Relaxed structures from a DFT study of S substituting for Ru at the coincidence interface of RuAl(110) with Si-terminated 3C-SiC(111)

They can include metastable forms and reference structures, such as a clean host or a free molecule. Learned potentials proposed many of the starting structures, and made any amorphous part.

A slab (Al78C80Ru77SSi80, net moment 10 μB), relaxed in r2SCAN with the first 66 atoms held:
316
Lattice="-8.9482 8.4365 0 -5.9655 -12.6547 0 0 0 33.66" pbc="T T F"
Si -3.815 -3.89 14.043
Si -0.074 -0.059 14.044
Si -10.504 2.497 14.022
Si -5.266 -9.76 14.102
Si -7.515 -7.658 14.121
Si -4.512 -6.818 14.068
Si -9.772 -5.571 14.098
Si -6.78 -4.674 14.054
Si -11.979 -3.455 14.092
Si -9.026 -2.583 14.074
Si -6.049 -1.75 14.074
Si -3.044 -0.958 14.117
Si -11.249 -0.465 14.066
Si -8.294 0.38 14.081
Si -5.274 1.254 14.079
Si -2.323 2.077 14.072
Si -7.533 3.328 14.097
Si -4.564 4.195 14.066
Si -9.776 5.386 14.07
Si -6.815 6.277 14.053
C -4.012 -8.504 14.644
C -8.513 -4.281 14.636
C -10.742 -2.168 14.622
C -6.299 4.602 14.642
C -7.003 -9.369 14.675
C -9.242 -7.257 14.709
C -3.278 -5.556 14.661
C -11.516 -5.171 14.701
C -5.529 -3.414 14.696
C -2.553 -2.675 14.686
C -7.768 -1.312 14.749
C -4.812 -0.457 14.726
C -10.011 0.809 14.672
C -7.011 1.589 14.706
C -4.04 2.533 14.726
C -9.258 3.713 14.658
C -8.579 6.693 14.696
C -6.235 -6.356 14.803
C -13.73 -3.068 14.751
C -1.851 0.372 14.762
Ru -6.372 -0.106 16.366
Ru -6.388 -4.475 16.504
Ru -9.369 -4.341 16.546
Ru -3.488 -0.151 16.487
Ru -0.463 -0.214 16.475
Ru -9.481 -8.559 16.567
Ru -6.478 -8.618 16.611
Ru -12.351 -4.352 16.628
Ru -3.326 -4.41 16.563
Ru -9.439 -0.077 16.608
Al -11.008 1.851 16.601
Al -7.975 -6.51 16.725
Al -10.937 -6.439 16.668
Al -4.968 -2.362 16.663
Al -13.923 -2.303 16.742
Al -2.024 -2.256 16.685
Al -10.909 -2.214 16.676
Al -7.884 -2.237 16.699
Ru -12.575 -0.149 16.739
Al -7.847 1.945 16.654
Al -4.851 2.02 16.721
Ru -6.439 4.141 16.685
Al -7.944 6.161 16.658
Al -7.885 -10.7 16.758
Al -4.991 -6.472 16.762
Ru -9.382 3.953 16.754
S -8.798 -8.889 4.882
Si -4.58 -6.789 6.478
Si -6.835 -4.659 6.49
Si -3.835 -3.812 6.487
Si -12.035 -3.393 6.519
Si -9.053 -2.551 6.518
Si -6.075 -1.711 6.504
Si -3.108 -0.863 6.479
Si -11.288 -0.449 6.51
Si -0.092 -0.012 6.476
Si -8.306 0.393 6.507
Si -10.54 2.502 6.484
Si -7.556 3.332 6.476
Si -9.799 5.464 6.494
Si -6.804 6.325 6.48
Si -5.332 -9.722 6.551
Si -7.652 -7.705 6.615
Si -9.801 -5.507 6.564
Si -5.325 1.241 6.556
Si -2.376 2.201 6.614
Si -4.457 4.164 6.615
C -6.362 -6.404 7.02
C -1.855 0.449 7.02
C -6.25 4.599 7.012
C -4.077 -8.466 7.127
C -3.338 -5.516 7.089
C -11.533 -5.086 7.138
C -8.551 -4.248 7.14
C -5.572 -3.415 7.108
C -13.771 -2.98 7.126
C -2.583 -2.547 7.104
C -10.785 -2.141 7.129
C -7.801 -1.296 7.13
C -4.822 -0.454 7.133
C -10.04 0.814 7.116
C -7.057 1.657 7.131
C -9.285 3.769 7.097
C -8.546 6.723 7.103
C -7.04 -9.316 7.247
C -4.088 2.481 7.25
C -9.303 -7.178 7.252
Si -4.066 -8.473 9.032
Si -6.323 -6.382 9.011
Si -3.325 -5.524 8.994
Si -11.531 -5.088 9.041
Si -8.542 -4.248 9.044
Si -5.564 -3.412 9.011
Si -13.763 -2.985 9.032
Si -2.583 -2.565 9.006
Si -10.778 -2.143 9.033
Si -7.795 -1.297 9.031
Si -4.817 -0.461 9.037
Si -1.838 0.406 9.01
Si -10.035 0.807 9.019
Si -7.056 1.653 9.034
Si -9.289 3.756 9
Si -6.288 4.602 9.004
Si -8.543 6.716 9.007
Si -7.039 -9.317 9.116
Si -9.297 -7.19 9.123
Si -4.078 2.487 9.121
C -5.067 -5.117 9.604
C -13.269 -4.679 9.644
C -2.077 -4.26 9.616
C -7.287 -2.991 9.649
C -4.313 -2.154 9.643
C -12.513 -1.732 9.648
C -1.336 -1.295 9.618
C -9.526 -0.884 9.642
C -11.77 1.226 9.631
C -8.787 2.068 9.637
C -8.03 5.015 9.608
C -6.549 -11.018 9.666
C -8.782 -8.896 9.708
C -5.794 -8.051 9.673
C -11.04 -6.783 9.667
C -8.033 -5.939 9.675
C -10.276 -3.837 9.663
C -6.544 -0.036 9.657
C -3.56 0.789 9.675
C -5.813 2.918 9.662
Si -5.053 -5.118 11.52
Si -13.263 -4.683 11.543
Si -2.074 -4.269 11.519
Si -7.284 -2.993 11.549
Si -4.311 -2.16 11.546
Si -1.333 -1.315 11.541
Si -9.524 -0.885 11.541
Si -11.762 1.212 11.532
Si -8.779 2.058 11.539
Si -8.038 5.003 11.533
Si -6.543 -11.012 11.564
Si -8.779 -8.891 11.598
Si -5.785 -8.061 11.577
Si -11.038 -6.791 11.565
Si -8.027 -5.95 11.575
Si -10.272 -3.84 11.569
Si -12.501 -1.736 11.554
Si -6.544 -0.034 11.56
Si -3.557 0.791 11.576
Si -5.806 2.921 11.56
C -3.811 -3.854 12.133
C -11.251 -0.472 12.144
C -10.515 2.474 12.131
C -9.774 5.426 12.139
C -5.283 -9.77 12.176
C -7.511 -7.632 12.205
C -4.544 -6.795 12.164
C -9.773 -5.543 12.183
C -6.772 -4.692 12.16
C -12.015 -3.437 12.173
C -9.007 -2.575 12.166
C -6.037 -1.73 12.174
C -3.065 -0.905 12.198
C -0.091 -0.051 12.162
C -8.275 0.369 12.167
C -5.286 1.231 12.177
C -2.311 2.055 12.185
C -7.533 3.311 12.169
C -4.554 4.179 12.165
C -6.814 6.279 12.155
Ru -6.449 -10.722 18.745
Al -7.959 -8.583 18.707
Ru -12.398 -6.477 18.741
Ru -3.46 -6.501 18.741
Ru -9.44 -6.445 18.728
Al -13.896 -4.377 18.741
Al -7.915 -4.359 18.678
Al -4.935 -4.378 18.679
Ru -9.409 -2.263 18.696
Ru -6.423 -2.257 18.671
Ru -12.409 -2.237 18.724
Ru -3.475 -2.237 18.697
Al -10.872 -0.155 18.742
Al -4.961 -0.153 18.698
Al -1.944 -0.173 18.73
Al -7.912 -0.146 18.703
Ru -3.437 1.928 18.742
Ru -9.437 2.001 18.664
Ru -6.417 1.953 18.695
Ru -9.422 6.148 18.677
Al -5.023 -8.594 18.824
Ru -6.464 -6.477 18.767
Al -10.938 -4.346 18.76
Al -10.99 4.079 18.792
Al -7.882 4.073 18.831
Al -4.9 4.069 18.75
Ru -9.41 -8.589 20.844
Al -10.908 -6.475 20.85
Ru -12.411 -4.371 20.85
Ru -9.414 -4.361 20.838
Ru -6.44 -4.36 20.811
Ru -3.486 -4.364 20.844
Al -13.898 -2.258 20.842
Al -10.904 -2.254 20.825
Al -7.925 -2.254 20.815
Al -4.954 -2.252 20.829
Al -1.974 -2.264 20.822
Ru -3.459 -0.16 20.837
Ru -0.472 -0.163 20.837
Ru -9.411 -0.14 20.822
Ru -6.439 -0.147 20.815
Al -10.91 1.964 20.828
Al -7.938 1.964 20.807
Al -4.934 1.952 20.849
Ru -9.432 4.068 20.846
Al -7.93 6.166 20.832
Al -7.938 -10.715 20.866
Ru -6.475 -8.594 20.87
Al -7.952 -6.47 20.857
Al -4.952 -6.484 20.856
Ru -12.401 -0.145 20.85
Ru -6.414 4.059 20.862
Al -4.949 -8.585 22.947
Al -13.899 -4.374 22.949
Al -10.908 -4.368 22.942
Al -7.924 -4.366 22.939
Al -4.964 -4.37 22.946
Ru -12.4 -2.259 22.947
Ru -9.42 -2.256 22.947
Ru -6.443 -2.257 22.948
Ru -3.463 -2.266 22.95
Al -10.907 -0.148 22.935
Al -7.93 -0.148 22.933
Al -4.947 -0.147 22.947
Ru -9.423 1.96 22.943
Ru -6.446 1.96 22.939
Al -10.92 4.069 22.94
Al -7.933 4.072 22.941
Ru -9.43 6.175 22.944
Ru -6.434 -10.699 22.954
Al -7.947 -8.593 22.981
Ru -12.402 -6.477 22.953
Ru -9.423 -6.472 22.966
Ru -6.446 -6.478 22.962
Ru -3.454 -6.476 22.959
Al -1.976 -0.15 22.952
Ru -3.459 1.955 22.993
Al -4.93 4.065 22.967
Ru -6.433 -8.588 25.047
Ru -12.403 -4.367 25.038
Ru -9.425 -4.37 25.034
Ru -6.442 -4.367 25.047
Ru -3.453 -4.365 25.031
Al -13.89 -2.257 25.046
Ru -9.428 -0.153 25.031
Ru -6.447 -0.151 25.033
Ru -12.399 -0.146 25.036
Ru -0.475 -0.145 25.036
Al -7.936 1.955 25.039
Ru -9.422 4.068 25.037
Ru -6.445 4.064 25.036
Al -7.912 -10.695 25.058
Ru -9.425 -8.597 25.116
Al -10.927 -6.475 25.065
Al -7.922 -6.473 25.073
Al -4.947 -6.473 25.063
Al -10.915 -2.261 25.058
Al -7.936 -2.262 25.059
Al -4.961 -2.265 25.06
Al -1.956 -2.261 25.054
Ru -3.461 -0.146 25.097
Al -10.907 1.962 25.059
Al -4.974 1.955 25.051
Al -7.934 6.179 25.05
Ru -6.402 -10.683 27.131
Al -7.86 -8.523 27.124
Al -4.93 -8.546 27.124
Al -13.894 -4.376 27.118
Al -10.919 -4.37 27.123
Al -7.956 -4.38 27.133
Al -4.921 -4.354 27.128
Ru -12.416 -2.255 27.149
Ru -3.449 -2.233 27.142
Al -7.946 -0.188 27.115
Al -5.02 -0.205 27.111
Al -1.907 -0.177 27.111
Al -10.911 -0.149 27.118
Ru -6.48 1.949 27.126
Ru -9.408 1.959 27.146
Al -10.909 4.075 27.119
Al -7.938 4.083 27.118
Al -5.019 4.104 27.117
Ru -12.424 -6.464 27.159
Ru -9.436 -6.497 27.152
Ru -3.435 -6.466 27.152
Ru -6.416 -6.44 27.166
Ru -9.44 -2.268 27.154
Ru -6.461 -2.292 27.159
Ru -9.412 6.172 27.155

A slab (Al78C80Ru77SSi80, net moment 10.2 μB), relaxed in r2SCAN with the first 66 atoms held:
316
Lattice="-8.9482 8.4365 0 -5.9655 -12.6547 0 0 0 33.66" pbc="T T F"
Si -3.815 -3.89 14.043
Si -0.074 -0.059 14.044
Si -10.504 2.497 14.022
Si -5.266 -9.76 14.102
Si -7.515 -7.658 14.121
Si -4.512 -6.818 14.068
Si -9.772 -5.571 14.098
Si -6.78 -4.674 14.054
Si -11.979 -3.455 14.092
Si -9.026 -2.583 14.074
Si -6.049 -1.75 14.074
Si -3.044 -0.958 14.117
Si -11.249 -0.465 14.066
Si -8.294 0.38 14.081
Si -5.274 1.254 14.079
Si -2.323 2.077 14.072
Si -7.533 3.328 14.097
Si -4.564 4.195 14.066
Si -9.776 5.386 14.07
Si -6.815 6.277 14.053
C -4.012 -8.504 14.644
C -8.513 -4.281 14.636
C -10.742 -2.168 14.622
C -6.299 4.602 14.642
C -7.003 -9.369 14.675
C -9.242 -7.257 14.709
C -3.278 -5.556 14.661
C -11.516 -5.171 14.701
C -5.529 -3.414 14.696
C -2.553 -2.675 14.686
C -7.768 -1.312 14.749
C -4.812 -0.457 14.726
C -10.011 0.809 14.672
C -7.011 1.589 14.706
C -4.04 2.533 14.726
C -9.258 3.713 14.658
C -8.579 6.693 14.696
C -6.235 -6.356 14.803
C -13.73 -3.068 14.751
C -1.851 0.372 14.762
Ru -6.372 -0.106 16.366
Ru -6.388 -4.475 16.504
Ru -9.369 -4.341 16.546
Ru -3.488 -0.151 16.487
Ru -0.463 -0.214 16.475
Ru -9.481 -8.559 16.567
Ru -6.478 -8.618 16.611
Ru -12.351 -4.352 16.628
Ru -3.326 -4.41 16.563
Ru -9.439 -0.077 16.608
Al -11.008 1.851 16.601
Al -7.975 -6.51 16.725
Al -10.937 -6.439 16.668
Al -4.968 -2.362 16.663
Al -13.923 -2.303 16.742
Al -2.024 -2.256 16.685
Al -10.909 -2.214 16.676
Al -7.884 -2.237 16.699
Ru -12.575 -0.149 16.739
Al -7.847 1.945 16.654
Al -4.851 2.02 16.721
Ru -6.439 4.141 16.685
Al -7.944 6.161 16.658
Al -7.885 -10.7 16.758
Al -4.991 -6.472 16.762
Ru -9.382 3.953 16.754
Si -5.338 -9.702 6.505
Si -7.564 -7.611 6.519
Si -4.591 -6.765 6.51
Si -9.779 -5.51 6.52
Si -6.808 -4.667 6.521
Si -3.834 -3.812 6.505
Si -9.024 -2.555 6.514
Si -6.063 -1.706 6.512
Si -3.094 -0.865 6.515
Si -11.295 -0.42 6.507
Si -0.131 -0.042 6.513
Si -8.303 0.4 6.506
Si -5.321 1.243 6.515
Si -2.344 2.082 6.516
Si -10.543 2.509 6.502
Si -7.565 3.346 6.509
Si -4.574 4.193 6.519
Si -9.809 5.456 6.513
Si -6.838 6.286 6.514
Si -12.04 -3.395 6.851
C -7.061 -9.308 7.13
C -4.078 -8.464 7.121
C -9.297 -7.197 7.139
C -6.317 -6.359 7.139
C -3.332 -5.513 7.109
C -11.534 -5.097 7.105
C -8.546 -4.247 7.134
C -5.566 -3.402 7.125
C -13.78 -2.98 7.093
C -2.586 -2.558 7.128
C -10.78 -2.133 7.096
C -7.798 -1.292 7.132
C -4.82 -0.448 7.136
C -1.841 0.392 7.14
C -10.038 0.814 7.123
C -7.056 1.657 7.126
C -4.071 2.503 7.135
C -9.296 3.766 7.12
C -6.311 4.609 7.123
C -8.556 6.716 7.133
Si -7.054 -9.307 9.033
Si -4.072 -8.467 9.028
Si -9.287 -7.205 9.039
Si -6.307 -6.364 9.038
Si -3.326 -5.52 9.012
Si -8.535 -4.254 9.041
Si -5.557 -3.409 9.026
Si -2.583 -2.567 9.027
Si -7.788 -1.297 9.032
Si -4.814 -0.454 9.035
Si -1.84 0.384 9.039
Si -10.035 0.813 9.023
Si -7.051 1.653 9.027
Si -4.067 2.498 9.038
Si -9.293 3.757 9.021
Si -6.312 4.599 9.026
Si -8.555 6.705 9.037
Si -11.528 -5.102 9.067
Si -13.776 -2.983 9.06
Si -10.773 -2.138 9.063
C -6.555 -11.005 9.649
C -11.028 -6.79 9.648
C -5.056 -5.104 9.639
C -13.27 -4.681 9.648
C -2.078 -4.262 9.636
C -12.514 -1.73 9.646
C -9.524 -0.883 9.638
C -11.771 1.224 9.634
C -8.784 2.065 9.641
C -5.801 2.912 9.646
C -8.043 5.013 9.647
C -8.781 -8.895 9.661
C -5.801 -8.059 9.658
C -8.041 -5.947 9.662
C -10.274 -3.838 9.661
C -7.288 -2.992 9.652
C -4.313 -2.146 9.654
C -1.337 -1.307 9.659
C -6.545 -0.036 9.657
C -3.565 0.803 9.664
Si -5.048 -5.112 11.534
Si -2.075 -4.269 11.533
Si -9.524 -0.885 11.546
Si -11.764 1.212 11.535
Si -8.776 2.058 11.541
Si -5.797 2.916 11.546
Si -8.044 5.001 11.55
Si -6.545 -11.003 11.556
Si -8.778 -8.89 11.566
Si -5.79 -8.066 11.565
Si -11.029 -6.794 11.555
Si -8.032 -5.955 11.564
Si -13.264 -4.684 11.553
Si -10.27 -3.843 11.575
Si -7.284 -2.996 11.551
Si -4.31 -2.156 11.552
Si -12.502 -1.734 11.561
Si -1.335 -1.32 11.559
Si -6.543 -0.034 11.559
Si -3.561 0.801 11.565
C -3.81 -3.849 12.146
C -11.251 -0.473 12.144
C -10.515 2.471 12.134
C -5.283 -9.77 12.176
C -7.514 -7.635 12.196
C -4.548 -6.798 12.163
C -9.774 -5.544 12.182
C -6.776 -4.695 12.159
C -12.014 -3.436 12.172
C -9.008 -2.576 12.166
C -6.039 -1.73 12.176
C -3.068 -0.897 12.201
C -0.092 -0.045 12.161
C -8.276 0.367 12.167
C -5.287 1.23 12.178
C -2.311 2.06 12.176
C -7.527 3.307 12.17
C -4.55 4.177 12.154
C -9.775 5.423 12.16
C -6.809 6.278 12.155
Ru -6.449 -10.722 18.742
Al -7.958 -8.583 18.707
Ru -12.398 -6.478 18.741
Ru -3.46 -6.501 18.743
Ru -9.441 -6.445 18.728
Al -13.897 -4.378 18.742
Al -7.914 -4.36 18.678
Al -4.936 -4.378 18.681
Ru -9.407 -2.265 18.692
Ru -6.423 -2.258 18.671
Ru -12.41 -2.238 18.722
Ru -3.475 -2.236 18.697
Al -10.873 -0.155 18.744
Al -4.961 -0.154 18.699
Al -1.944 -0.173 18.731
Al -7.913 -0.147 18.701
Ru -3.438 1.927 18.741
Ru -9.438 2.002 18.664
Ru -6.418 1.953 18.695
Ru -9.423 6.148 18.675
Al -5.022 -8.593 18.825
Ru -6.463 -6.478 18.767
Al -10.94 -4.348 18.763
Al -10.991 4.08 18.794
Al -7.884 4.073 18.832
Al -4.899 4.069 18.75
Ru -9.408 -8.587 20.845
Ru -9.412 -4.364 20.836
Ru -6.441 -4.363 20.813
Ru -3.487 -4.365 20.846
Al -13.903 -2.258 20.838
Al -10.894 -2.255 20.809
Al -7.925 -2.255 20.813
Al -4.955 -2.254 20.827
Al -1.971 -2.264 20.823
Ru -3.456 -0.163 20.839
Ru -0.472 -0.165 20.84
Ru -9.41 -0.138 20.821
Ru -6.441 -0.148 20.813
Al -10.912 1.965 20.832
Al -7.939 1.966 20.806
Al -4.937 1.951 20.845
Ru -9.434 4.07 20.848
Al -7.934 6.165 20.834
Al -7.937 -10.716 20.861
Ru -6.474 -8.595 20.871
Al -10.911 -6.476 20.852
Al -7.946 -6.472 20.857
Al -4.955 -6.485 20.859
Ru -12.416 -4.372 20.853
Ru -12.402 -0.145 20.854
Ru -6.415 4.059 20.859
Ru -6.439 -10.702 22.95
Al -10.904 -4.374 22.939
Al -7.923 -4.37 22.941
Al -4.968 -4.373 22.948
Ru -12.381 -2.259 22.916
Ru -9.42 -2.259 22.942
Ru -6.442 -2.26 22.944
Ru -3.463 -2.267 22.949
Al -7.931 -0.151 22.934
Al -10.901 -0.142 22.933
Al -4.953 -0.148 22.942
Ru -9.419 1.962 22.942
Ru -6.447 1.959 22.939
Al -10.921 4.068 22.943
Al -7.934 4.076 22.939
Al -7.932 -8.599 22.989
Al -4.964 -8.59 22.962
Ru -12.411 -6.474 22.955
Ru -9.418 -6.476 22.963
Ru -6.448 -6.487 22.973
Ru -3.462 -6.478 22.964
Al -13.912 -4.37 22.966
Al -1.966 -0.147 22.964
Ru -3.466 1.955 22.976
Al -4.939 4.066 22.96
Ru -9.433 6.183 22.955
Al -7.935 -10.698 25.03
Ru -12.397 -4.383 25.032
Ru -9.425 -4.371 25.035
Ru -3.459 -4.37 25.031
Al -13.814 -2.261 24.963
Al -7.935 -2.263 25.048
Ru -9.427 -0.156 25.034
Ru -6.445 -0.153 25.032
Ru -12.393 -0.132 25.027
Al -7.933 1.956 25.042
Al -4.968 1.956 25.049
Ru -9.422 4.071 25.036
Ru -6.449 4.068 25.035
Ru -9.429 -8.599 25.1
Ru -6.449 -8.645 25.122
Al -10.922 -6.478 25.054
Al -7.918 -6.485 25.077
Al -4.967 -6.485 25.078
Ru -6.444 -4.371 25.051
Al -10.92 -2.262 25.05
Al -4.964 -2.271 25.057
Al -1.958 -2.254 25.058
Ru -3.469 -0.146 25.091
Ru -0.492 -0.095 25.112
Al -10.899 1.965 25.052
Al -7.952 6.19 25.061
Al -4.885 -8.489 27.134
Ru -12.401 -6.483 27.15
Ru -9.433 -6.516 27.148
Ru -3.411 -6.449 27.149
Al -13.854 -4.434 27.13
Al -10.918 -4.369 27.131
Al -7.959 -4.386 27.131
Al -4.935 -4.372 27.139
Ru -9.437 -2.268 27.138
Ru -3.45 -2.227 27.142
Al -10.915 -0.158 27.123
Al -7.944 -0.181 27.116
Al -5.021 -0.215 27.108
Ru -9.412 1.96 27.143
Ru -6.472 1.954 27.124
Al -10.906 4.085 27.112
Al -7.95 4.1 27.126
Al -5.006 4.093 27.11
Ru -6.23 -10.674 27.158
Al -7.952 -8.612 27.212
Ru -6.455 -6.472 27.183
Ru -12.437 -2.26 27.154
Ru -6.466 -2.296 27.154
Al -1.998 -0.097 27.202
Ru -9.451 6.198 27.167
S -2.079 1.956 28.532
